Relaxed surfaces of Ho3Co4Ga4 (I-43m)

Miller indices refer to the conventional cell with roughly a = 7.2 Å. A slab's termination, or an adsorbate's site, needn't be the most stable one. Unless it was free, the lattice is the bulk crystal's, which may come from another functional.

A (110) slab (12 Co, 12 Ga and 9 Ho atoms), relaxed in r2SCAN with the first 13 atoms held:
33
Lattice="6.2285 0 0 -2.0762 5.8723 0 0 0 29.7846" pbc="T T F"
Co 3.658 5.174 11.943
Ga 0.826 1.167 12.756
Ho 4.152 1.468 13.276
Ho 0 4.404 13.276
Ga 2.902 4.104 13.797
Co 1.582 2.238 14.609
Ho 0 0 15.819
Ga 2.902 0.601 15.819
Ga -0.4 2.936 15.819
Co 3.558 2.936 15.819
Co 1.582 4.333 15.819
Co 1.582 2.238 17.029
Ga 2.902 4.104 17.841
Ga 2.643 3.737 7.841
Ho 4.12 1.152 8.358
Ho -0.288 4.269 8.358
Ga 0.887 1.254 8.588
Co 3.6 5.092 9.459
Co 5.706 1.352 10.637
Co -0.627 5.83 10.637
Ho 2.027 2.867 10.775
Ga 4.899 3.472 10.873
Ga 1.64 5.776 10.873
Ho 4.124 1.399 18.374
Ho -0.056 4.354 18.374
Ga 0.834 1.18 18.85
Co 3.656 5.17 19.719
Co 1.5 0.061 20.806
Co -0.443 1.435 20.806
Ho 2.153 3.044 20.912
Ga 3.754 0.202 21.135
Ga -1.061 3.606 21.135
Co 3.764 5.323 21.964

A (110) slab (24 Co, 24 Ga and 18 Ho atoms), relaxed in r2SCAN with the first 30 atoms held:
66
Lattice="6.2285 0 0 -2.0762 11.7446 0 0 0 30.5967" pbc="T T F"
Co 5.735 0.699 11.943
Co 1.582 6.571 11.943
Ga 2.902 4.705 12.756
Ga -1.251 10.577 12.756
Ho 2.076 1.468 13.276
Ho 0 4.404 13.276
Ho 4.152 7.34 13.276
Ho 2.076 10.277 13.276
Ga 4.978 1.769 13.797
Ga 0.826 7.641 13.797
Co 3.658 3.635 14.609
Co -0.494 9.507 14.609
Ho 0 0 15.819
Co 3.658 1.539 15.819
Ga 1.676 2.936 15.819
Co 5.634 2.936 15.819
Ga 4.978 5.271 15.819
Ho 2.076 5.872 15.819
Co -0.494 7.411 15.819
Co 1.482 8.808 15.819
Ga 3.752 8.808 15.819
Ga 0.826 11.143 15.819
Co 3.658 3.635 17.029
Co -0.494 9.507 17.029
Ga 4.978 1.769 17.841
Ga 0.826 7.641 17.841
Ho 2.076 1.468 18.362
Ho 0 4.404 18.362
Ho 4.152 7.34 18.362
Ho 2.076 10.277 18.362
Ga 4.791 2.052 7.817
Ho 1.88 1.472 8.408
Ho 0.075 4.551 8.391
Ho 4.178 7.34 8.486
Ho 2.095 10.288 8.5
Ga 3.003 4.656 8.581
Ga -1.225 10.468 8.643
Co 5.667 0.718 9.441
Co 1.558 6.658 9.427
Co 1.586 4.505 10.637
Co 1.452 0.025 10.657
Co 3.548 5.899 10.675
Co 3.628 10.372 10.699
Ga 0.738 2.388 10.848
Ho 4.099 3.015 10.783
Ga -0.392 5.953 10.804
Ga 2.825 8.235 10.806
Ho -0.029 8.846 10.832
Ga 3.722 0.096 10.851
Ga 2.918 4.681 18.84
Ga -1.22 10.542 18.893
Co 5.727 0.703 19.701
Co 1.601 6.544 19.696
Co 1.657 4.438 20.804
Co 3.59 5.782 20.798
Co 3.694 10.267 20.824
Co -0.547 11.71 20.835
Ho 4.182 2.81 20.905
Ho 0.158 8.665 20.898
Ga 0.981 2.278 21.085
Ga -0.383 5.667 21.097
Ga 3.149 8.091 21.133
Ga 1.699 11.507 21.127
Co 5.781 0.644 21.985
Co 1.704 6.403 21.959
Ga -1.297 10.59 22.82

A (211) slab (16 Co, 16 Ga and 12 Ho atoms), relaxed in r2SCAN with the first 16 atoms held:
44
Lattice="6.2285 0 0 0 10.1711 0 0 0 27.0846" pbc="T T F"
Ga 4.978 2.022 11.774
Ga 4.978 8.149 11.774
Co 3.658 0 12.003
Ho 2.076 2.543 12.074
Ho 2.076 7.628 12.074
Co 5.735 3.875 12.844
Co 5.735 6.296 12.844
Ho 0 0 13.542
Co 1.482 5.086 13.542
Ga 3.752 5.086 13.542
Ga 2.902 0 14.143
Ga 0.826 3.063 14.71
Ga 0.826 7.108 14.71
Co 5.735 5.086 14.94
Ho 4.152 2.543 15.01
Ho 4.152 7.628 15.01
Ho 2.341 0 7.908
Ga 5.272 0 8.267
Ga 2.881 3.105 8.746
Ga 2.881 7.066 8.746
Ho 6.227 2.599 9.215
Co 1.794 5.086 9.185
Ho 6.227 7.572 9.215
Co 3.731 1.237 9.794
Co 3.731 8.934 9.794
Co 5.702 0 10.646
Ga 1.738 0 10.654
Ho 4.057 5.086 10.68
Ga 0.758 5.086 11.177
Co 1.597 1.218 15.823
Co 1.597 8.953 15.823
Co 3.575 0 16.422
Ho 2.079 5.086 16.436
Ga 5.832 0 16.523
Ga 4.958 5.086 16.991
Co 1.583 0 17.805
Ga 3.064 1.853 17.812
Ga 3.064 8.318 17.812
Ho 0.087 2.583 18.009
Ho 0.087 7.588 18.009
Co 3.561 3.938 18.525
Co 3.561 6.233 18.525
Co 5.537 5.086 19.172
Ga 1.634 5.086 19.382

A (310) slab (20 Co, 20 Ga and 15 Ho atoms), relaxed in r2SCAN with the first 18 atoms held:
55
Lattice="7.1921 0 0 -3.596 11.3717 0 0 0 26.246" pbc="T T F"
Co -2.74 10.18 11.212
Ga 5.026 3.179 11.287
Ho 0 9.097 11.753
Ga 1.43 3.644 12.219
Co 4.452 8.015 12.294
Ga 2.166 7.289 12.657
Co 2.74 9.638 12.835
Ho 0 1.137 12.89
Ho 3.596 1.137 12.89
Co -0.856 4.007 12.945
Ga -1.43 6.357 13.123
Co 0.856 5.631 13.486
Ga -2.166 10.002 13.562
Ho 3.596 4.549 14.027
Ga 1.43 10.467 14.493
Co 0.856 3.466 14.569
Ga 5.762 2.74 14.932
Co -0.856 5.09 15.11
Ga 5.141 1.214 7.775
Ga 2.592 3.915 8.011
Ga -1.51 5.004 8.11
Co 2.822 1.534 8.402
Co 0.869 5.373 8.435
Co -0.637 7.174 8.482
Ho 0.026 10.198 8.608
Ho 3.667 10.373 8.621
Co 4.569 3.192 8.923
Ga 1.598 7.642 8.879
Ho 0.165 2.695 9.322
Ga -2.136 8.16 9.918
Co 4.409 1.135 10.119
Ga 2.051 0.562 10.401
Ho 3.43 5.651 10.365
Co 2.751 2.863 10.457
Co 2.741 8.579 10.607
Ho -0.074 5.823 10.711
Ga 2.132 10.895 10.95
Ho 3.413 7.892 15.131
Ho -0.297 8.069 15.238
Co -0.834 10.814 15.311
Ga 2.123 1.778 15.398
Co 4.45 1.112 15.693
Ga 1.423 5.523 15.844
Ho -3.41 11.098 16.408
Ga 5.09 5.889 16.872
Co 1.047 10.381 16.875
Ho 0.078 3.309 17.225
Ho 3.581 3.431 17.319
Co 2.852 0.728 17.377
Co 2.805 6.464 17.424
Co -2.505 8.112 17.367
Ga -0.996 9.768 17.74
Ga 2.451 8.794 17.817
Ga 5.14 1.021 18.043
Ho 0.277 6.928 18.307

A (321) slab (24 Co, 24 Ga and 18 Ho atoms), relaxed in r2SCAN with the first 22 atoms held:
66
Lattice="6.2285 0 0 -2.0762 15.5366 0 0 0 26.1087" pbc="T T F"
Ga 0.826 1.123 11.514
Ho 4.152 0.555 11.711
Ho 0 8.323 11.711
Co -0.494 12.261 11.757
Co 5.735 3.065 12.122
Co -0.494 14.637 12.215
Ga 0.826 5.094 12.279
Ga 2.902 8.21 12.301
Ho 4.152 5.549 12.672
Co 1.482 13.317 12.672
Ga 3.752 13.317 12.672
Ga 0.826 11.111 13.436
Ho 2.076 2.774 13.633
Ho 4.152 10.543 13.633
Co 1.582 6.712 13.68
Co -0.494 13.053 14.044
Co 1.582 9.089 14.137
Ga 4.978 2.661 14.224
Ga 0.826 15.082 14.201
Ho 0 0 14.594
Ga -0.4 7.768 14.594
Co 3.558 7.768 14.594
Ga 2.915 12.255 7.632
Co 3.755 7.986 8.038
Ho -0.032 11.643 7.971
Ho 4.38 3.935 8.123
Ga 4.937 0.614 8.331
Ga 1.717 9.094 8.442
Co 3.791 10.293 8.42
Co 1.781 14.111 8.385
Ga 1.093 3.802 8.497
Ho 2.058 1.062 8.893
Co -0.52 8.981 8.939
Ga 5.152 6.68 9.376
Co 5.789 2.246 9.712
Ho 2.097 6.335 9.7
Ho 4.053 13.854 9.87
Co -0.447 4.65 10.237
Co 3.662 8.644 10.189
Ga -1.276 10.653 10.436
Ga 0.762 13.747 10.351
Co 1.541 3.303 10.789
Ga 3.802 3.305 10.809
Ho 2.042 11.04 10.756
Ga 2.825 5.515 15.27
Ho -0.089 4.994 15.432
Ho 2.097 12.736 15.524
Co 3.765 1.123 15.656
Co 3.609 3.531 16.023
Co 1.568 7.48 16.028
Ga 2.897 9.558 16.121
Ga -1.231 12.702 16.086
Ga 1.692 1.953 16.439
Co 5.677 2.437 16.548
Ho 0.02 9.98 16.701
Ho 3.898 7.17 17.356
Co 3.669 11.255 17.432
Ga 5.253 0.257 17.478
Ho 0.246 14.871 17.595
Co 3.687 2.109 17.828
Co 3.567 13.551 17.762
Ga 4.932 4.225 18.034
Ga 0.577 6.802 17.976
Ho 1.932 4.149 18.155
Co -0.616 12.287 18.225
Ga 1.708 12.173 18.437

A (111) slab (20 Co, 20 Ga and 15 Ho atoms), relaxed in r2SCAN with the first 22 atoms held:
55
Lattice="10.1711 0 0 5.0856 8.8085 0 0 0 25.6273" pbc="T T F"
Ga 2.022 1.167 10.972
Ga 8.149 1.167 10.972
Ga 5.086 6.473 10.972
Co 0 0 11.629
Co 3.875 2.238 11.729
Co 6.296 2.238 11.729
Co 5.086 4.333 11.729
Ga 10.171 5.872 11.822
Ho 10.171 2.936 12.223
Ho 7.628 7.34 12.223
Ho 12.714 7.34 12.223
Ga 5.086 0.601 13.048
Ga 3.063 4.104 13.048
Ga 7.108 4.104 13.048
Co 5.086 2.936 13.705
Co 8.961 5.174 13.805
Co 11.381 5.174 13.805
Co 10.171 7.27 13.805
Ga 0 0 13.899
Ho 2.543 1.468 14.299
Ho 7.628 1.468 14.299
Ho 5.086 5.872 14.299
Ga 0 0 7.515
Ho 2.376 1.372 8.199
Ho 7.795 1.372 8.199
Ho 5.086 6.065 8.199
Ga 10.171 3.67 8.916
Ga 8.264 6.973 8.916
Ga 12.078 6.973 8.916
Ga 5.086 2.936 9.445
Co 10.171 1.459 9.532
Co 10.171 5.872 9.55
Co 6.349 8.079 9.532
Co 13.993 8.079 9.532
Ho 5.086 0.087 10.254
Ho 2.618 4.361 10.254
Ho 7.553 4.361 10.254
Ga 10.171 3.531 15.141
Ga 8.143 7.043 15.141
Ga 12.199 7.043 15.141
Co 10.171 5.872 15.723
Co 10.171 1.378 15.875
Ga 5.086 2.936 15.853
Co 6.279 8.12 15.875
Co 14.064 8.12 15.875
Ho 7.632 4.406 16.516
Ho 12.711 4.406 16.516
Ho 10.171 8.805 16.516
Ga 1.987 1.147 17.292
Ga 8.184 1.147 17.292
Ga 5.086 6.514 17.292
Co 3.916 2.261 17.683
Co 6.255 2.261 17.683
Co 5.086 4.287 17.683
Co 0 0 17.771

A (411) slab (28 Co, 28 Ga and 21 Ho atoms), relaxed in r2SCAN with the first 29 atoms held:
77
Lattice="10.1711 0 0 -5.0856 10.7881 0 0 0 27.1862" pbc="T T F"
Ho 0 8.391 11.387
Co 5.086 6.965 11.791
Ho 2.543 0 12.235
Ho 7.628 0 12.235
Co 3.875 2.683 12.276
Co 6.296 2.683 12.276
Ga 5.086 4.78 12.408
Co 5.086 9.246 12.597
Ga -3.063 7.914 12.735
Ga 3.063 7.914 12.735
Ga 0 5.762 12.756
Ho 0 2.397 13.083
Co 5.086 0.971 13.486
Ho 2.543 4.795 13.93
Ho 7.628 4.795 13.93
Co -1.21 7.477 13.971
Co 1.21 7.477 13.971
Ga 0 9.575 14.104
Co 5.086 3.253 14.293
Ga 3.063 1.921 14.431
Ga 7.108 1.921 14.431
Ga 5.086 10.557 14.451
Ho 5.086 7.192 14.778
Co 0 5.766 15.181
Ho -2.543 9.589 15.625
Ho 2.543 9.589 15.625
Co 1.21 1.484 15.666
Co 8.961 1.484 15.666
Ga 0 3.582 15.799
Ga 0 1.871 7.738
Ho 5.086 9.444 8.292
Ga 0 5.565 8.401
Co -1.225 3.595 8.848
Co 1.225 3.595 8.848
Ho 2.599 1.17 9.031
Ho 7.572 1.17 9.031
Co 0 7.771 9.003
Ga -2.015 9.011 9.17
Ga 2.015 9.011 9.17
Co 0 10.249 9.277
Ga 5.086 6.769 9.452
Ho 5.086 3.671 9.856
Co 0 2.145 10.218
Ho -2.301 6.147 10.296
Ho 2.301 6.147 10.296
Co -3.865 8.679 10.503
Co 3.865 8.679 10.503
Co 0 4.504 10.769
Ga 5.086 10.767 10.808
Ga 5.086 0.968 11.003
Ga 2.055 3.251 11.033
Ga 8.116 3.251 11.033
Co 0 8.043 16.03
Ga -2.028 6.723 16.081
Ga 2.028 6.723 16.081
Ga 5.086 4.536 16.177
Ho 5.086 1.01 16.41
Co 5.086 10.532 16.809
Co 3.862 6.284 17.329
Co 6.309 6.284 17.329
Ho 2.631 3.372 17.381
Ho 7.541 3.372 17.381
Ga 5.086 8.353 17.398
Co 0 2.107 17.622
Ga 1.801 0.595 18.015
Ga 8.371 0.595 18.015
Ho 0 5.865 17.981
Ga 0 9.173 18.015
Co 5.086 4.598 18.581
Co 3.944 0.345 18.666
Co 6.227 0.345 18.666
Ho -2.711 8.442 18.914
Ho 2.711 8.442 18.914
Ga 5.086 2.391 19.162
Co 5.086 6.874 19.274
Ga 3.098 5.538 19.501
Ga 7.073 5.538 19.501

A (332) slab (28 Co, 28 Ga and 21 Ho atoms), relaxed in r2SCAN with the first 30 atoms held:
77
Lattice="10.1711 0 0 0 11.9267 0 0 0 25.4638" pbc="T T F"
Ga 0 1.737 10.755
Co 5.086 0.206 10.931
Ho 2.543 3.253 10.894
Ho 7.628 3.253 10.894
Ga 0 5.434 11.346
Co 3.875 10.068 11.296
Co 6.296 10.068 11.296
Co 0 7.848 11.586
Ho 0 10.842 11.66
Ga 3.063 0.209 12.27
Ga 7.108 0.209 12.27
Ga 5.086 4.99 12.288
Ho 2.543 6.505 12.427
Ho 7.628 6.505 12.427
Co 0 3.458 12.464
Co 1.21 1.395 12.829
Co 8.961 1.395 12.829
Ga 5.086 8.687 12.88
Co 5.086 11.1 13.12
Ho 5.086 2.168 13.194
Ga 2.022 3.462 13.803
Ga 8.149 3.462 13.803
Ga 0 8.243 13.822
Co 5.086 6.711 13.997
Ho 2.543 9.758 13.96
Ho 7.628 9.758 13.96
Ga 0 0.013 14.413
Co 3.875 4.647 14.362
Co 6.296 4.647 14.362
Co 0 2.426 14.653
Ga 0 7.302 7.67
Ga 1.951 2.417 7.856
Ga 8.22 2.417 7.856
Co 5.086 5.71 8.063
Ho 2.608 8.423 8.077
Ho 7.563 8.423 8.077
Co 3.926 3.569 8.243
Co 6.245 3.569 8.243
Ga 0 11.065 8.308
Co 0 1.426 8.537
Ho 0 4.57 8.559
Ga 2.947 5.544 8.987
Ga 7.224 5.544 8.987
Ga 5.086 10.172 9.159
Co 0 9.019 9.331
Ho 2.707 11.872 9.428
Ho 7.464 11.872 9.428
Ga 5.086 2.064 9.626
Co 1.226 6.86 9.741
Co 8.946 6.86 9.741
Co 5.086 4.542 10.067
Ho 5.086 7.335 10.205
Ga 1.986 8.897 10.821
Ga 8.185 8.897 10.821
Ho 0 5.423 14.599
Ga 3.133 6.847 15.289
Ga 7.038 6.847 15.289
Ga 5.086 11.4 15.274
Ho 2.623 1.077 15.515
Ho 7.548 1.077 15.515
Co 0 9.925 15.566
Co 1.19 7.824 15.886
Co 8.981 7.824 15.886
Ga 5.086 3.29 16.031
Co 5.086 5.683 16.14
Ho 5.086 8.724 16.555
Ho 2.555 4.512 16.823
Ho 7.616 4.512 16.823
Co 5.086 1.168 16.863
Ga 0 2.776 16.931
Ga 2.107 9.711 17.021
Ga 8.064 9.711 17.021
Co 3.866 11.165 17.196
Co 6.305 11.165 17.196
Ga 0 6.388 17.395
Ho 0 11.669 17.531
Co 0 8.83 17.656
